Relaxed structures: Fm-3m KBr(100) on Fm-3m NaF(100)

1 cell of KBr(100) on 2 of NaF(100), with [01-1] along [001]; the film is strained by −1.8% and −1.8% in the plane and +0.5% along its normal. The learned potential PET-MAD placed the film on the substrate, for up to three pairs of terminations. DFT then relaxed up to 6 Å on each side of the interface, with the rest of the substrate held and the rest of the film rigid, and the same atoms of each slab alone.

The interface (6 Br, 16 F, 6 K and 16 Na atoms), relaxed in r2SCAN+rVV10:
44
Lattice="3.2144 3.2144 0 -3.2144 3.2144 0 0 0 50.4" pbc="T T F"
F -3.212 3.213 7.427
F 0.002 3.213 7.427
Na -1.607 4.819 7.463
Na 1.608 4.819 7.463
F -1.6 1.611 9.743
Na -3.209 3.217 9.737
Na 0.006 3.217 9.737
F -1.6 4.825 9.743
F 0 0 12.031
Na -1.607 1.607 12.031
Na 1.607 1.607 12.031
F 0 3.214 12.031
Na 0 0 14.304
F -1.607 1.607 14.304
F 1.607 1.607 14.304
Na 0 3.214 14.304
F 0 0 16.577
Na -1.607 1.607 16.577
Na 1.607 1.607 16.577
F 0 3.214 16.577
F 1.608 1.608 18.849
Na 0 0.001 18.873
F -1.607 1.608 18.883
Na 0 3.215 18.873
Na 1.609 1.609 21.114
F 0.001 0.003 21.165
Na -1.609 1.609 21.206
F 0 3.214 21.165
F -1.6 4.825 23.293
Na 0.002 0.008 23.483
Na 0 3.211 23.484
F 1.602 4.823 23.687
Br 1.53 1.6 26.516
K 1.536 4.815 26.522
K 1.529 1.601 29.809
Br 1.529 4.816 29.793
Br 1.528 1.602 33.084
K 1.528 4.817 33.084
K 1.528 1.602 36.373
Br 1.528 4.817 36.373
Br 1.537 1.607 39.651
K 1.538 4.821 39.662
K 1.532 1.604 42.924
Br 1.532 4.82 42.951

The strained slab of Fm-3m KBr(100) alone (6 Br and 6 K atoms), relaxed in r2SCAN+rVV10:
12
Lattice="3.2144 3.2144 0 -3.2144 3.2144 0 0 0 30.24" pbc="T T F"
Br 1.538 1.63 6.897
K 1.537 4.849 6.925
K 1.533 1.612 10.19
Br 1.533 4.825 10.204
Br 1.526 1.605 13.476
K 1.526 4.82 13.476
K 1.526 1.605 16.765
Br 1.526 4.82 16.765
Br 1.534 1.61 20.043
K 1.535 4.824 20.054
K 1.529 1.607 23.316
Br 1.53 4.823 23.343
